Relaxed surfaces of Sc4Ir3 (R-3)

Miller indices refer to the conventional cell with roughly a = 12.1 Å, c = 5.8 Å. A slab's termination, or an adsorbate's site, needn't be the most stable one. Unless it was free, the lattice is the bulk crystal's, which may come from another functional.

A (11-20) slab (12 Ir and 16 Sc atoms), relaxed in r2SCAN with the first 10 atoms held:
28
Lattice="5.6536 0 0 1.8845 7.0306 0 0 0 27.0773" pbc="T T F"
Sc 2.791 1.427 11.722
Ir 5.583 1.566 11.839
Sc 2.791 6.133 12.638
Ir 5.583 5.962 12.701
Sc 0.942 3.515 13.539
Sc 3.769 3.515 13.539
Sc 4.747 0.898 14.439
Ir 1.955 1.069 14.377
Ir 1.955 5.464 15.238
Sc 4.747 5.604 15.355
Sc 4.992 7.019 7.702
Sc 2.783 4.437 8.377
Ir 5.641 4.612 8.528
Sc 0.82 2.005 9.151
Ir 3.666 1.962 9.276
Ir 3.732 6.544 10.004
Sc 6.644 6.516 10.101
Sc 4.737 4.051 10.833
Ir 1.94 4.003 10.995
Ir 5.598 3.028 16.083
Sc 2.802 2.98 16.244
Sc 0.894 0.515 16.976
Ir 3.806 0.487 17.073
Ir 3.872 5.069 17.801
Sc 6.719 5.025 17.926
Ir 1.897 2.418 18.549
Sc 4.755 2.594 18.7
Sc 2.547 0.011 19.376

A (11-20) slab (12 Ir and 16 Sc atoms), relaxed in r2SCAN:
28
Lattice="5.6536 0 0 1.8845 7.0306 0 0 0 26.4224" pbc="T T F"
Sc 4.941 4.156 7.427
Ir 2.173 3.812 7.977
Sc 2.888 1.261 8.262
Ir 5.504 1.78 8.664
Sc 2.617 6.141 9.16
Ir 5.445 5.88 9.377
Sc 3.766 3.505 9.947
Sc 0.952 3.513 10.271
Ir 1.942 1.024 11.004
Sc 4.717 0.92 11.075
Ir 1.934 5.5 11.882
Sc 4.699 5.576 11.965
Sc 2.811 2.99 12.845
Ir 5.605 3.012 12.761
Sc 0.958 0.525 13.577
Ir 3.818 0.503 13.662
Ir 3.719 5.046 14.54
Sc 6.608 4.97 14.457
Sc 4.706 2.595 15.347
Ir 1.827 2.491 15.418
Sc 2.817 0.002 16.151
Sc 0.003 0.01 16.476
Ir 5.862 4.666 17.045
Sc 3.036 4.405 17.262
Ir 3.919 1.735 17.759
Sc 0.881 2.254 18.16
Ir 3.481 6.734 18.445
Sc 6.367 6.39 18.995

A (10-10) slab (18 Ir and 24 Sc atoms), relaxed in r2SCAN with the first 16 atoms held:
42
Lattice="5.6536 0 0 0 12.1773 0 0 0 25.4459" pbc="T T F"
Sc 1.885 6.089 10.965
Sc 4.711 6.089 10.965
Ir 3.699 8.626 11.463
Sc 0.906 8.806 11.494
Sc 2.791 11.277 11.863
Ir 5.583 11.339 12.034
Sc 4.747 1.817 12.392
Ir 1.955 1.699 12.532
Ir 3.699 4.389 12.914
Sc 0.906 4.272 13.054
Ir 0.071 6.927 13.412
Sc 2.863 6.989 13.583
Sc 4.747 9.46 13.952
Ir 1.955 9.64 13.983
Sc 0.942 0 14.481
Sc 3.769 0 14.481
Sc 2.479 0.051 7.663
Sc 4.684 2.547 8.055
Ir 1.813 2.523 8.18
Sc 0.89 5.148 8.295
Ir 3.547 5.212 8.814
Sc 2.942 7.925 8.824
Ir 0.29 7.701 9.248
Ir 1.964 10.461 9.496
Sc 4.818 10.458 9.472
Ir 3.772 0.802 9.905
Sc 0.888 0.867 10.026
Sc 2.816 3.334 10.487
Ir 0.022 3.525 10.48
Ir 5.632 2.564 14.966
Sc 2.837 2.755 14.959
Sc 4.766 5.222 15.42
Ir 1.882 5.287 15.541
Ir 3.689 7.804 15.949
Sc 0.836 7.808 15.974
Ir 5.364 10.565 16.197
Ir 2.108 0.877 16.632
Sc 2.712 10.341 16.622
Sc 4.764 0.94 17.151
Ir 3.84 3.566 17.266
Sc 0.97 3.542 17.391
Sc 3.175 6.038 17.783

A (3-1-21) slab (48 Ir and 64 Sc atoms), relaxed in r2SCAN:
112
Lattice="10.3079 0 0 2.0389 14.414 0 0 0 27.9309" pbc="T T F"
Sc 10.562 12.675 7.461
Sc 2.273 2.109 7.922
Sc 3.291 9.279 7.89
Sc 6.421 5.863 7.982
Sc 7.333 13.176 7.98
Ir 4.197 4.03 8.396
Ir 5.111 11.298 8.373
Ir 7.395 0.301 8.557
Sc 9.263 2.325 8.658
Ir 8.321 7.701 8.682
Sc 10.274 9.49 8.669
Ir 1.965 11.394 8.908
Sc 3.763 13.445 8.909
Ir 1.051 4.114 9.019
Sc 2.842 6.184 8.96
Sc 6.185 2.576 9.337
Sc 7.175 9.889 9.326
Ir 5.068 7.82 9.434
Ir 4.017 0.661 9.478
Ir 9.205 11.882 9.689
Ir 8.017 4.657 9.799
Sc 10.23 6.484 9.89
Sc 11.314 13.819 10.135
Ir 1.011 1.3 10.218
Ir 2.031 8.501 10.15
Sc 6.047 12.446 10.435
Sc 5.156 5.171 10.453
Sc 3.038 3.163 10.625
Sc 4.037 10.352 10.575
Sc 7.301 7.117 10.966
Sc 8.313 14.298 10.964
Ir 8.305 1.774 11.248
Sc 10.32 3.682 11.328
Ir 9.324 8.99 11.261
Sc 11.336 10.885 11.312
Ir 2.111 5.572 11.622
Ir 3.142 12.765 11.64
Sc 4.072 7.532 11.915
Sc 3.048 0.348 11.965
Ir 5.169 2.23 12.097
Ir 6.169 9.447 12.072
Sc 8.169 11.325 12.227
Sc 7.19 4.106 12.286
Ir 9.298 5.913 12.629
Ir 10.294 13.122 12.637
Sc 11.359 7.807 12.71
Sc 10.356 0.642 12.79
Ir 1.961 2.665 13.135
Ir 2.975 9.854 13.085
Sc 4.124 4.541 13.334
Sc 5.123 11.737 13.314
Ir 7.181 13.64 13.431
Ir 6.153 6.429 13.451
Sc 7.16 1.105 13.718
Sc 8.149 8.274 13.717
Sc 10.271 10.242 13.914
Sc 9.325 3.127 14.017
Sc 1.14 5.095 14.214
Sc 2.129 12.263 14.213
Ir 3.135 6.94 14.48
Ir 4.146 14.142 14.5
Sc 4.166 1.631 14.617
Sc 5.164 8.827 14.597
Ir 6.314 3.515 14.846
Ir 7.327 10.703 14.796
Sc 9.24 12.726 15.141
Sc 8.237 5.561 15.221
Ir 9.302 0.246 15.294
Ir 10.299 7.455 15.302
Sc 2.098 9.263 15.645
Sc 1.119 2.044 15.704
Ir 4.119 11.139 15.834
Ir 3.12 3.921 15.859
Sc 5.217 5.836 16.016
Sc 6.24 13.02 15.966
Ir 6.146 0.604 16.291
Ir 7.178 7.796 16.309
Sc 8.26 2.483 16.619
Sc 9.277 9.686 16.603
Ir 10.272 4.378 16.669
Ir 11.291 11.594 16.683
Sc 1.987 6.251 16.965
Sc 3.014 13.484 16.967
Sc 6.251 10.205 17.306
Sc 5.251 3.016 17.356
Sc 3.242 0.922 17.496
Sc 4.132 8.198 17.478
Ir 8.277 12.068 17.713
Ir 7.258 4.868 17.781
Sc 10.321 13.963 17.796
Sc 9.366 6.885 18.041
Ir 1.271 8.711 18.132
Ir 10.392 1.487 18.242
Ir 4.221 5.549 18.497
Ir 5.272 12.708 18.453
Sc 2.113 3.48 18.605
Sc 3.103 10.792 18.594
Ir 8.237 9.255 18.912
Ir 7.323 1.974 19.023
Sc 6.447 7.184 18.971
Sc 7.564 14.337 19.021
Ir 0.967 5.667 19.248
Sc 9.322 3.879 19.261
Sc 10.333 11.043 19.273
Ir 1.893 13.067 19.374
Ir 5.091 9.339 19.535
Ir 4.178 2.07 19.558
Sc 2.867 7.506 19.949
Sc 1.956 0.193 19.95
Sc 5.998 4.09 20.041
Sc 7.016 11.259 20.009
Sc 9.034 0.693 20.47

A (10-11) slab (36 Ir and 48 Sc atoms), relaxed in r2SCAN:
84
Lattice="7.2788 0 0 -1.4638 13.3457 0 0 0 29.8483" pbc="T T F"
Sc 6.536 2.526 7.361
Sc 3.512 3.749 7.909
Sc -0.589 10.474 8.013
Ir 4.451 1.353 8.366
Ir -0.185 7.857 8.498
Sc 0.604 5.336 8.591
Sc 3.576 11.966 8.559
Ir 1.322 2.688 8.968
Ir 4.51 9.409 8.982
Sc 2.184 0.038 9.206
Sc 5.023 6.584 9.195
Sc 2.247 7.949 9.358
Ir 5.769 3.85 9.624
Ir 1.433 10.585 9.81
Sc 6.584 1.048 9.896
Ir 2.879 5.195 10.191
Ir 5.872 11.844 10.235
Sc 3.53 2.456 10.641
Sc -0.868 9.09 10.709
Ir 0.041 6.481 11.085
Ir 2.917 13.153 11.073
Sc 0.776 3.796 11.333
Sc 3.73 10.479 11.313
Ir 1.367 1.041 11.773
Ir 4.202 7.711 11.75
Sc 5.047 5.096 12.02
Sc 1.575 8.778 12.128
Sc 0.693 11.729 12.076
Sc 5.826 2.27 12.459
Sc 2.202 6.092 12.814
Sc 5.12 12.8 12.811
Ir 2.985 3.483 13.152
Ir 5.839 10.162 13.17
Sc -0.794 7.444 13.534
Sc 3.547 0.765 13.553
Ir -0.074 4.725 13.813
Ir 2.874 11.42 13.822
Sc 0.812 2.091 14.283
Sc 3.687 8.746 14.258
Ir 4.346 6.039 14.64
Ir -0.03 12.669 14.671
Sc 0.743 9.976 14.834
Sc 5.052 3.401 15.014
Ir 5.824 0.707 15.177
Ir 1.449 7.337 15.208
Sc 2.107 4.63 15.59
Sc 4.983 11.285 15.565
Ir 2.921 1.957 16.026
Ir 5.869 8.652 16.035
Sc 6.588 5.932 16.315
Sc 2.247 12.611 16.295
Ir -0.044 3.214 16.679
Ir 2.81 9.894 16.697
Sc 0.675 0.576 17.037
Sc 3.593 7.284 17.034
Sc -0.031 11.107 17.389
Sc 4.219 4.599 17.721
Sc 5.102 1.647 17.772
Sc 0.748 8.281 17.828
Ir 1.593 5.666 18.098
Ir 4.428 12.335 18.076
Sc 2.065 2.897 18.535
Sc 5.019 9.58 18.515
Ir 2.878 0.223 18.775
Ir 5.754 6.896 18.763
Sc 6.663 4.286 19.14
Sc 2.265 10.92 19.207
Ir -0.077 1.532 19.614
Ir 2.916 8.181 19.658
Ir 4.361 2.792 20.038
Sc -0.789 12.328 19.952
Ir 0.026 9.526 20.225
Sc 3.548 5.428 20.49
Sc 3.611 13.339 20.642
Sc 0.772 6.792 20.653
Ir 1.285 3.967 20.866
Ir 4.473 10.688 20.881
Sc 2.219 1.411 21.289
Sc 5.191 8.041 21.257
Ir 5.98 5.52 21.351
Ir 1.344 12.024 21.482
Sc 6.384 2.902 21.836
Sc 2.283 9.627 21.939
Sc -0.742 10.851 22.487

A (02-21) slab (36 Ir and 48 Sc atoms), relaxed in r2SCAN with the first 30 atoms held:
84
Lattice="7.9772 0 0 2.6346 15.7353 0 0 0 26.4683" pbc="T T F"
Sc 3.989 4.712 11.306
Sc 5.306 12.58 11.306
Sc 2.61 2.135 11.586
Sc 3.927 10.003 11.586
Ir 2.693 7.539 11.858
Ir 4.011 15.407 11.858
Sc 1.22 5.171 12.166
Sc 2.537 13.039 12.166
Ir 7.959 2.652 12.5
Ir 9.276 10.52 12.5
Sc 6.664 0.158 12.581
Sc 7.981 8.026 12.581
Ir 6.563 5.598 12.907
Ir 7.881 13.465 12.907
Sc 5.324 3.134 13.234
Sc 6.642 11.002 13.234
Ir 4.085 0.67 13.561
Ir 5.402 8.538 13.561
Sc 3.984 6.11 13.887
Sc 5.302 13.978 13.887
Ir 2.69 3.616 13.969
Ir 4.007 11.484 13.969
Sc 1.452 1.097 14.302
Sc 2.769 8.964 14.302
Ir 1.295 6.596 14.61
Ir 2.613 14.464 14.61
Sc 8.038 4.133 14.882
Sc 9.356 12.001 14.882
Sc 6.66 1.556 15.162
Sc 7.977 9.424 15.162
Sc 1.177 2.173 7.438
Sc 7.757 5.164 7.893
Sc 9.17 12.868 7.946
Ir 6.767 2.791 8.246
Sc 5.303 0.446 8.342
Sc 6.549 8.36 8.404
Ir 7.637 10.768 8.397
Sc 4.092 3.354 8.647
Sc 5.071 11.216 8.55
Ir 5.289 5.778 9.004
Ir 6.561 13.574 8.989
Ir 2.691 0.987 9.166
Sc 2.653 6.421 9.224
Sc 3.96 14.331 9.215
Ir 4.063 8.77 9.283
Ir 1.438 3.822 9.622
Sc 9.36 9.252 9.735
Ir 2.74 11.769 9.787
Sc 7.975 1.29 10.018
Ir 8.034 6.75 10.099
Ir 9.308 14.58 10.108
Sc 6.786 4.197 10.543
Sc 8.077 12.068 10.602
Ir 5.295 1.847 10.752
Ir 6.63 9.743 10.855
Sc 6.684 15.162 11.046
Sc 5.383 7.308 11.094
Sc 6.583 6.828 15.374
Sc 7.917 14.709 15.422
Ir 5.336 4.393 15.613
Ir 6.671 12.289 15.717
Sc 3.889 2.068 15.866
Sc 5.18 9.938 15.925
Ir 3.931 7.386 16.369
Ir 5.293 15.291 16.361
Sc 3.991 12.846 16.45
Ir 1.248 2.367 16.681
Sc 2.606 4.884 16.733
Ir 2.551 10.314 16.846
Ir 7.903 5.366 17.185
Sc 1.335 7.715 17.245
Ir 9.275 13.149 17.302
Sc 2.663 15.54 17.253
Ir 5.405 0.562 17.479
Ir 6.676 8.358 17.464
Sc 7.874 10.782 17.821
Sc 6.895 2.92 17.918
Ir 4.328 3.367 18.072
Sc 5.416 5.776 18.065
Sc 6.662 13.69 18.126
Ir 5.199 11.344 18.222
Sc 2.796 1.267 18.523
Sc 4.209 8.971 18.575
Sc 2.812 11.963 19.03

A (4-3-11) slab (48 Ir and 64 Sc atoms), relaxed in r2SCAN:
112
Lattice="11.7566 0 0 1.8374 15.8482 0 0 0 25.2913" pbc="T T F"
Sc 5.06 2.233 7.6
Sc 13.481 15.616 7.598
Sc 5.928 10.087 7.667
Sc 8.664 13.899 7.843
Sc 7.689 5.962 7.877
Ir 3.764 11.442 8.111
Sc 9.31 1.749 8.196
Ir 2.857 3.592 8.182
Sc 10.355 9.439 8.161
Ir 6.491 15.501 8.422
Sc 12.263 5.245 8.508
Ir 5.538 7.541 8.466
Sc 13.087 12.823 8.513
Sc 3.038 8.921 8.738
Ir 8.113 11.209 8.688
Ir 7.173 3.33 8.761
Sc 2.32 1.171 8.94
Ir 11.071 14.932 8.894
Ir 9.912 6.933 9.066
Sc 5.787 12.904 9.077
Sc 4.896 4.954 9.19
Ir 11.69 2.6 9.315
Ir 12.567 10.451 9.416
Ir 3.367 14.396 9.46
Sc 6.818 0.618 9.577
Sc 7.731 8.521 9.598
Sc 9.558 4.334 9.779
Ir 2.631 6.367 9.816
Sc 10.409 12.195 9.767
Sc 12.194 7.903 10.217
Sc 11.281 0.084 10.376
Ir 7.279 5.877 10.547
Ir 8.222 13.81 10.466
Sc 3.322 11.539 10.58
Sc 2.375 3.717 10.68
Ir 9.954 9.679 10.845
Ir 9.029 1.804 10.897
Sc 4.998 7.584 11.002
Sc 5.952 15.487 10.977
Ir 11.74 5.284 11.192
Sc 7.528 11.168 11.249
Ir 12.627 13.213 11.159
Sc 6.569 3.231 11.327
Ir 2.725 8.988 11.518
Ir 1.845 1.105 11.592
Sc 10.475 14.972 11.643
Sc 9.547 7.042 11.709
Ir 5.442 12.824 11.846
Ir 4.521 4.903 11.966
Sc 11.433 2.688 12.067
Sc 12.346 10.562 12.052
Ir 6.358 0.632 12.268
Ir 7.266 8.591 12.303
Sc 3.219 14.321 12.352
Sc 2.276 6.421 12.466
Sc 9.027 4.307 12.635
Sc 10.017 12.272 12.656
Sc 5.011 10.158 12.825
Sc 4.069 2.258 12.939
Ir 10.849 0.1 13.023
Ir 11.778 7.989 12.988
Sc 6.698 6.017 13.239
Sc 7.611 13.891 13.224
Ir 2.766 11.676 13.325
Ir 1.845 3.755 13.446
Sc 8.569 1.608 13.648
Sc 9.497 9.537 13.583
Ir 5.442 15.474 13.699
Ir 4.562 7.591 13.773
Sc 11.516 5.412 14.043
Sc 12.475 13.348 13.965
Ir 6.417 3.366 14.132
Ir 7.304 11.295 14.099
Sc 1.336 1.092 14.315
Sc 2.289 8.995 14.29
Ir 9.09 6.9 14.446
Ir 10.015 14.776 14.394
Sc 4.912 12.863 14.611
Sc 3.965 5.041 14.711
Ir 11.765 10.702 14.744
Ir 10.822 2.769 14.825
Sc 5.926 0.647 14.915
Sc 6.85 8.677 15.074
Sc 8.635 4.385 15.525
Ir 4.656 10.212 15.475
Sc 9.486 12.245 15.512
Sc 10.389 0.113 15.714
Sc 11.313 8.058 15.694
Ir 3.921 2.183 15.832
Ir 6.477 6.129 15.875
Ir 7.354 13.979 15.976
Sc 2.391 11.625 16.102
Sc 1.5 3.676 16.215
Ir 9.132 9.647 16.225
Ir 7.973 1.647 16.397
Sc 4.967 15.408 16.351
Ir 11.871 13.249 16.531
Ir 10.931 5.37 16.603
Sc 4.249 7.658 16.553
Sc 5.957 3.756 16.778
Ir 1.749 9.038 16.825
Sc 6.781 11.334 16.784
Ir 0.796 1.078 16.87
Sc 8.689 7.14 17.13
Ir 4.431 12.987 17.109
Sc 9.734 14.83 17.096
Ir 3.523 5.137 17.181
Sc 10.38 2.68 17.448
Sc 11.355 10.617 17.414
Sc 1.359 6.492 17.624
Sc 5.563 0.963 17.693
Sc 2.228 14.346 17.691
